Relaxed structures: Pnma CaSnO3(010) on Fd-3m Si(110)

2 cells of CaSnO3(010) on 3 of Si(110), with [001] along [001]; the film is strained by +1.4% and −1.4% in the plane and +0.2% along its normal. The learned potential PET-MAD placed the film on the substrate, for up to three pairs of terminations. DFT then relaxed up to 6 Å on each side of the interface, with the rest of the substrate held and the rest of the film rigid, and the same atoms of each slab alone.

The interface (20 Ca, 6 H, 60 O, 72 Si and 20 Sn atoms), relaxed in r2SCAN+rVV10:
178
Lattice="0 5.431 0 -11.5209 0 0 0 0 56" pbc="T T F"
H -11.513 2.223 6.762
H -7.673 2.223 6.762
H -3.832 2.223 6.762
H -9.589 4.58 6.762
H -5.749 4.58 6.762
H -1.909 4.58 6.762
Si -9.593 0.02 7.977
Si -5.753 0.02 7.977
Si -1.913 0.02 7.977
Si -11.513 1.355 7.978
Si -7.672 1.355 7.978
Si -3.832 1.355 7.978
Si -11.515 2.723 9.878
Si -7.675 2.723 9.878
Si -3.834 2.723 9.878
Si -9.594 4.077 9.876
Si -5.754 4.077 9.876
Si -1.914 4.077 9.876
Si -9.599 0.004 11.792
Si -5.758 0.004 11.792
Si -1.918 0.004 11.792
Si -11.517 1.359 11.79
Si -7.677 1.359 11.79
Si -3.836 1.359 11.79
Si -7.681 2.716 13.705
Si -3.84 2.716 13.705
Si 0 2.716 13.705
Si -9.601 4.073 13.705
Si -5.76 4.073 13.705
Si -1.92 4.073 13.705
Si -9.601 0 15.625
Si -5.76 0 15.625
Si -1.92 0 15.625
Si -7.681 1.358 15.625
Si -3.84 1.358 15.625
Si 0 1.358 15.625
Si -7.681 2.716 17.545
Si -3.84 2.716 17.545
Si 0 2.716 17.545
Si -9.601 4.073 17.545
Si -5.76 4.073 17.545
Si -1.92 4.073 17.545
Si -9.601 0 19.465
Si -5.76 0 19.465
Si -1.92 0 19.465
Si -7.681 1.358 19.465
Si -3.84 1.358 19.465
Si 0 1.358 19.465
Si -7.681 2.716 21.385
Si -3.84 2.716 21.385
Si 0 2.716 21.385
Si -9.601 4.073 21.385
Si -5.76 4.073 21.385
Si -1.92 4.073 21.385
Si -9.601 0 23.306
Si -5.76 0 23.306
Si -1.92 0 23.306
Si -7.681 1.358 23.306
Si -3.84 1.358 23.306
Si 0 1.358 23.306
Si -3.83 2.785 25.139
Si -5.786 4.048 25.196
Si -9.62 4.076 25.248
Si -1.891 4.094 25.243
Si -7.694 2.698 25.252
Si -0.01 2.689 25.27
Si -3.865 1.369 26.948
Si -5.689 5.404 27.088
Si -9.626 0.047 27.153
Si -1.99 0.035 27.162
Si -7.626 1.281 27.162
Si -0.052 1.391 27.266
Si -7.544 2.876 28.868
Si -3.882 2.425 28.975
Si -2.194 4.04 29.02
Si -9.521 4.092 29.027
Si -5.551 4.099 29.036
Si -0.093 2.949 29.06
O -8.947 4.948 30.318
O -5.512 4.839 30.535
O -2.546 4.596 30.573
Sn -3.861 0.74 31.162
O -0.077 5.074 31.403
Sn -6.926 2.884 31.472
Sn -0.871 3.199 31.554
Sn -9.858 0.526 31.737
O -2.336 1.794 32.033
O -5.26 1.977 32.069
O -8.145 1.439 32.24
O -10.829 2.164 32.307
O -4.098 5.331 33.3
O -7.092 3.724 33.362
Ca -6.443 0.474 33.538
Ca -0.889 0.538 33.46
Ca -3.661 3.087 33.485
O -1.356 3.746 33.513
O -9.971 5.188 33.595
Ca -9.347 3.03 33.75
O -5.112 2.073 35.028
O -7.976 1.464 35.098
O -2.237 1.487 35.071
O -10.879 2.072 35.146
Sn -3.939 0.415 35.394
Sn -6.824 3.12 35.449
Sn -9.748 0.403 35.498
Sn -1.09 3.148 35.462
O -5.695 4.799 35.783
O -8.544 4.178 35.882
O -2.834 4.193 35.876
O -11.444 4.764 35.951
Ca -7.182 0.325 37.425
Ca -1.421 0.325 37.425
O -9.512 0.976 37.426
O -3.752 0.976 37.426
O -6.625 2.568 37.426
O -0.865 2.568 37.426
Ca -10.059 3.213 37.427
Ca -4.299 3.213 37.427
O -8.58 4.19 38.974
O -2.819 4.19 38.974
O -11.458 4.785 38.976
O -5.698 4.785 38.976
Sn -9.732 0.415 39.402
Sn -3.972 0.415 39.402
Sn -6.853 3.131 39.401
Sn -1.092 3.131 39.401
O -8.007 1.477 39.827
O -2.246 1.477 39.827
O -10.886 2.071 39.829
O -5.126 2.071 39.829
Ca -6.524 0.505 41.376
Ca -0.763 0.505 41.376
Ca -9.406 3.049 41.377
Ca -3.645 3.049 41.377
O -7.08 3.692 41.377
O -1.32 3.692 41.377
O -9.954 5.286 41.377
O -4.194 5.286 41.377
O -8.007 1.476 42.925
O -2.247 1.476 42.925
O -10.887 2.069 42.924
O -5.126 2.069 42.924
Sn -9.733 0.415 43.352
Sn -3.972 0.415 43.352
Sn -6.851 3.13 43.352
Sn -1.091 3.13 43.352
O -8.578 4.191 43.78
O -2.818 4.191 43.78
O -11.458 4.785 43.778
O -5.698 4.785 43.778
Ca -7.191 0.332 45.307
Ca -1.431 0.332 45.307
O -9.504 0.98 45.322
O -3.743 0.98 45.322
O -6.623 2.566 45.322
O -0.863 2.566 45.322
Ca -10.072 3.215 45.309
Ca -4.312 3.215 45.309
O -8.614 4.152 46.87
O -2.854 4.152 46.87
O -11.495 4.824 46.87
O -5.734 4.824 46.87
Sn -9.719 0.43 47.296
Sn -3.959 0.43 47.296
Sn -6.84 3.115 47.297
Sn -1.08 3.115 47.297
O -7.961 1.429 47.694
O -2.201 1.429 47.694
O -10.841 2.117 47.694
O -5.081 2.117 47.694
Ca -6.46 0.312 49.062
Ca -0.699 0.312 49.062
Ca -9.34 3.232 49.067
Ca -3.58 3.232 49.067
O -7.085 3.599 49.253
O -1.325 3.599 49.253
O -9.965 5.379 49.252
O -4.204 5.379 49.252

The strained slab of Pnma CaSnO3(010) alone (20 Ca, 60 O and 20 Sn atoms), relaxed in r2SCAN+rVV10:
100
Lattice="0 5.431 0 -11.5209 0 0 0 0 32" pbc="T T F"
O -8.603 4.143 6.946
O -2.843 4.143 6.946
O -11.484 4.848 6.946
O -5.723 4.848 6.946
Sn -9.711 0.327 7.365
Sn -3.95 0.327 7.366
Sn -6.831 3.234 7.366
Sn -1.07 3.234 7.366
O -8.101 1.573 7.699
O -2.34 1.574 7.698
O -10.981 1.987 7.698
O -5.22 1.987 7.698
Ca -6.541 0.544 9.232
Ca -0.781 0.544 9.231
Ca -9.421 3.017 9.23
Ca -3.661 3.017 9.23
O -7.082 3.716 9.316
O -1.322 3.716 9.316
O -9.962 5.276 9.316
O -4.201 5.276 9.316
O -8.029 1.494 10.81
O -2.268 1.494 10.81
O -10.909 2.068 10.807
O -5.149 2.068 10.807
Sn -9.745 0.422 11.275
Sn -3.984 0.422 11.275
Sn -6.863 3.14 11.275
Sn -1.103 3.14 11.275
O -8.573 4.212 11.717
O -2.812 4.212 11.717
O -11.454 4.783 11.715
O -5.694 4.783 11.715
Ca -7.188 0.336 13.236
Ca -1.427 0.336 13.236
O -9.518 0.987 13.237
O -3.758 0.987 13.237
O -6.631 2.579 13.237
O -0.87 2.579 13.237
Ca -10.065 3.224 13.238
Ca -4.304 3.224 13.238
O -8.585 4.201 14.785
O -2.825 4.201 14.785
O -11.464 4.796 14.787
O -5.704 4.796 14.787
Sn -9.738 0.426 15.213
Sn -3.977 0.426 15.213
Sn -6.858 3.142 15.212
Sn -1.098 3.142 15.212
O -8.012 1.487 15.638
O -2.252 1.487 15.638
O -10.892 2.082 15.64
O -5.131 2.082 15.64
Ca -6.529 0.516 17.187
Ca -0.769 0.516 17.187
Ca -9.411 3.06 17.188
Ca -3.651 3.06 17.188
O -7.086 3.703 17.188
O -1.326 3.703 17.188
O -9.96 5.297 17.188
O -4.199 5.297 17.188
O -8.013 1.487 18.736
O -2.252 1.487 18.736
O -10.892 2.08 18.735
O -5.132 2.08 18.735
Sn -9.738 0.426 19.163
Sn -3.978 0.426 19.163
Sn -6.857 3.14 19.163
Sn -1.097 3.14 19.163
O -8.584 4.202 19.591
O -2.823 4.202 19.591
O -11.464 4.796 19.589
O -5.703 4.796 19.589
Ca -7.197 0.343 21.118
Ca -1.437 0.343 21.118
O -9.509 0.991 21.133
O -3.749 0.991 21.133
O -6.629 2.577 21.133
O -0.869 2.577 21.133
Ca -10.078 3.226 21.12
Ca -4.317 3.226 21.12
O -8.62 4.163 22.681
O -2.86 4.163 22.681
O -11.5 4.835 22.681
O -5.74 4.835 22.681
Sn -9.725 0.441 23.107
Sn -3.965 0.441 23.107
Sn -6.846 3.125 23.108
Sn -1.085 3.125 23.108
O -7.967 1.44 23.504
O -2.206 1.44 23.504
O -10.847 2.128 23.505
O -5.086 2.128 23.505
Ca -6.465 0.323 24.873
Ca -0.705 0.323 24.873
Ca -9.346 3.243 24.878
Ca -3.585 3.243 24.878
O -7.091 3.61 25.064
O -1.331 3.61 25.064
O -9.97 5.39 25.063
O -4.21 5.39 25.063

The interface (20 Ca, 6 H, 60 O, 72 Si and 20 Sn atoms), relaxed in r2SCAN+rVV10:
178
Lattice="0 5.431 0 -11.5209 0 0 0 0 56" pbc="T T F"
H -11.513 2.223 6.514
H -7.673 2.223 6.514
H -3.832 2.223 6.514
H -9.589 4.58 6.514
H -5.749 4.58 6.514
H -1.909 4.58 6.514
Si -9.593 0.02 7.729
Si -5.753 0.02 7.729
Si -1.913 0.02 7.729
Si -11.513 1.355 7.73
Si -7.672 1.355 7.73
Si -3.832 1.355 7.73
Si -11.515 2.723 9.63
Si -7.675 2.723 9.63
Si -3.834 2.723 9.63
Si -9.594 4.077 9.628
Si -5.754 4.077 9.628
Si -1.914 4.077 9.628
Si -9.599 0.004 11.544
Si -5.758 0.004 11.544
Si -1.918 0.004 11.544
Si -11.517 1.359 11.542
Si -7.677 1.359 11.542
Si -3.836 1.359 11.542
Si -7.681 2.716 13.457
Si -3.84 2.716 13.457
Si 0 2.716 13.457
Si -9.601 4.073 13.457
Si -5.76 4.073 13.457
Si -1.92 4.073 13.457
Si -9.601 0 15.377
Si -5.76 0 15.377
Si -1.92 0 15.377
Si -7.681 1.358 15.377
Si -3.84 1.358 15.377
Si 0 1.358 15.377
Si -7.681 2.716 17.297
Si -3.84 2.716 17.297
Si 0 2.716 17.297
Si -9.601 4.073 17.297
Si -5.76 4.073 17.297
Si -1.92 4.073 17.297
Si -9.601 0 19.217
Si -5.76 0 19.217
Si -1.92 0 19.217
Si -7.681 1.358 19.217
Si -3.84 1.358 19.217
Si 0 1.358 19.217
Si -7.681 2.716 21.137
Si -3.84 2.716 21.137
Si 0 2.716 21.137
Si -9.601 4.073 21.137
Si -5.76 4.073 21.137
Si -1.92 4.073 21.137
Si -9.601 0 23.058
Si -5.76 0 23.058
Si -1.92 0 23.058
Si -7.681 1.358 23.058
Si -3.84 1.358 23.058
Si 0 1.358 23.058
Si -7.68 2.729 24.962
Si -3.82 2.72 24.959
Si -0.02 2.722 24.966
Si -9.612 4.082 24.999
Si -5.758 4.064 24.979
Si -1.911 4.091 25.027
Si -9.627 0.12 26.846
Si -3.819 1.283 26.818
Si -7.661 1.395 26.882
Si -0.038 1.417 26.922
Si -5.753 5.424 26.888
Si -1.901 5.368 27.03
Si -3.867 2.487 28.748
Si -7.721 2.872 28.714
Si -11.439 2.728 28.842
Si -5.671 4.038 28.801
Si -9.628 4.271 28.776
Si -1.979 3.834 28.965
O -7.904 2.186 30.185
O -5.596 4.786 30.276
O -9.501 4.943 30.3
O -2.135 4.417 30.534
Ca -1.376 0.991 30.936
Ca -7.434 0.319 31.12
Ca -9.685 2.957 31.398
Ca -4.171 3.474 31.413
O -11.473 2.082 32.547
O -2.797 1.761 32.569
O -5.55 2.18 32.723
O -8.574 1.367 32.887
Sn -7.297 3.284 33.133
Sn -1.547 3.279 33.257
Sn -10.333 0.523 33.356
Sn -4.423 0.692 33.36
O -3.313 4.385 33.545
O -0.63 5.066 33.502
O -9.488 4.175 33.599
O -6.007 4.98 33.828
Ca -7.64 0.521 35.173
O -1.278 2.746 35.22
O -7.11 2.762 35.208
Ca -1.855 0.505 35.311
O -10.034 1.135 35.267
O -4.079 1.258 35.274
Ca -4.813 3.463 35.252
Ca -10.483 3.345 35.398
O -9.02 4.379 36.793
O -3.259 4.379 36.793
O -6.138 4.974 36.795
O -0.377 4.974 36.795
Sn -10.172 0.605 37.22
Sn -4.412 0.605 37.22
Sn -7.293 3.32 37.22
Sn -1.532 3.32 37.22
O -8.447 1.666 37.645
O -2.686 1.666 37.645
O -11.326 2.26 37.648
O -5.566 2.26 37.648
O -10.394 0.044 39.195
O -4.633 0.044 39.195
Ca -6.963 0.694 39.195
Ca -1.203 0.694 39.195
Ca -9.846 3.238 39.196
Ca -4.085 3.238 39.196
O -7.52 3.881 39.195
O -1.76 3.881 39.195
O -8.447 1.666 40.744
O -2.687 1.666 40.744
O -11.327 2.258 40.743
O -5.566 2.258 40.743
Sn -10.172 0.605 41.171
Sn -4.412 0.605 41.171
Sn -7.291 3.319 41.171
Sn -1.531 3.319 41.171
O -9.018 4.38 41.598
O -3.257 4.38 41.598
O -6.138 4.975 41.597
O -0.377 4.975 41.597
Ca -7.622 0.515 43.145
Ca -1.861 0.515 43.145
O -9.952 1.165 43.147
O -4.192 1.165 43.147
O -7.065 2.758 43.146
O -1.305 2.758 43.146
Ca -10.499 3.402 43.147
Ca -4.739 3.402 43.147
O -9.02 4.379 44.695
O -3.259 4.379 44.695
O -6.138 4.974 44.697
O -0.377 4.974 44.697
Sn -10.177 0.603 45.117
Sn -4.417 0.603 45.117
Sn -7.297 3.319 45.117
Sn -1.536 3.319 45.117
O -8.454 1.667 45.57
O -2.694 1.667 45.57
O -11.334 2.257 45.571
O -5.574 2.257 45.571
O -10.396 0.034 47.077
O -4.636 0.034 47.077
O -7.518 3.89 47.078
O -1.758 3.89 47.078
Ca -6.973 0.715 47.154
Ca -1.213 0.715 47.154
Ca -9.854 3.209 47.155
Ca -4.094 3.209 47.155
O -8.524 1.746 48.688
O -2.764 1.746 48.688
O -11.408 2.172 48.687
O -5.647 2.172 48.687
Sn -10.141 0.511 49.033
Sn -4.381 0.511 49.033
Sn -7.261 3.41 49.034
Sn -1.501 3.41 49.034
O -9.042 4.313 49.45
O -3.282 4.313 49.45
O -6.161 5.036 49.453
O -0.401 5.036 49.453

The strained slab of Pnma CaSnO3(010) alone (20 Ca, 60 O and 20 Sn atoms), relaxed in r2SCAN+rVV10:
100
Lattice="0 5.431 0 -11.5209 0 0 0 0 32" pbc="T T F"
O -10.389 0.127 6.94
O -4.63 0.127 6.939
O -7.51 3.8 6.94
O -1.749 3.801 6.94
Ca -6.872 0.503 7.132
Ca -1.112 0.503 7.132
Ca -9.752 3.424 7.132
Ca -3.992 3.425 7.132
O -8.379 1.623 8.493
O -2.619 1.623 8.493
O -11.259 2.304 8.492
O -5.498 2.304 8.493
Sn -10.134 0.62 8.889
Sn -4.374 0.62 8.889
Sn -7.254 3.307 8.889
Sn -1.494 3.308 8.889
O -9.027 4.345 9.322
O -3.266 4.345 9.322
O -6.147 5.013 9.323
O -0.386 5.013 9.323
Ca -7.611 0.52 10.88
Ca -1.85 0.52 10.88
O -9.919 1.169 10.867
O -4.158 1.169 10.867
O -7.038 2.758 10.867
O -1.277 2.758 10.867
Ca -10.491 3.407 10.88
Ca -4.731 3.407 10.879
O -8.996 4.381 12.407
O -3.235 4.381 12.407
O -6.114 4.976 12.409
O -0.353 4.976 12.409
Sn -10.148 0.606 12.834
Sn -4.388 0.606 12.834
Sn -7.269 3.322 12.834
Sn -1.508 3.322 12.834
O -8.423 1.667 13.259
O -2.662 1.667 13.259
O -11.302 2.262 13.262
O -5.542 2.262 13.262
O -10.37 0.046 14.809
O -4.609 0.046 14.809
Ca -6.94 0.696 14.809
Ca -1.179 0.696 14.809
Ca -9.822 3.24 14.81
Ca -4.061 3.24 14.81
O -7.496 3.883 14.809
O -1.736 3.883 14.809
O -8.423 1.667 16.358
O -2.663 1.667 16.358
O -11.303 2.26 16.357
O -5.542 2.26 16.357
Sn -10.149 0.606 16.785
Sn -4.388 0.606 16.785
Sn -7.267 3.32 16.785
Sn -1.507 3.32 16.785
O -8.994 4.382 17.212
O -3.233 4.382 17.212
O -6.114 4.976 17.211
O -0.353 4.976 17.211
Ca -7.598 0.516 18.759
Ca -1.837 0.516 18.759
O -9.928 1.167 18.761
O -4.168 1.167 18.761
O -7.041 2.759 18.761
O -1.281 2.759 18.761
Ca -10.475 3.404 18.761
Ca -4.715 3.404 18.761
O -8.996 4.381 20.309
O -3.235 4.381 20.309
O -6.114 4.976 20.311
O -0.353 4.976 20.311
Sn -10.153 0.605 20.731
Sn -4.393 0.605 20.731
Sn -7.273 3.321 20.732
Sn -1.512 3.321 20.732
O -8.43 1.669 21.184
O -2.67 1.669 21.184
O -11.31 2.258 21.185
O -5.55 2.258 21.185
O -10.372 0.036 22.691
O -4.612 0.036 22.691
O -7.494 3.891 22.692
O -1.734 3.891 22.692
Ca -6.95 0.716 22.768
Ca -1.189 0.716 22.768
Ca -9.83 3.21 22.769
Ca -4.07 3.21 22.769
O -8.5 1.748 24.302
O -2.74 1.748 24.302
O -11.384 2.174 24.301
O -5.623 2.174 24.301
Sn -10.118 0.513 24.648
Sn -4.357 0.513 24.648
Sn -7.237 3.411 24.648
Sn -1.477 3.411 24.648
O -9.018 4.315 25.064
O -3.258 4.315 25.064
O -6.137 5.037 25.067
O -0.377 5.037 25.067
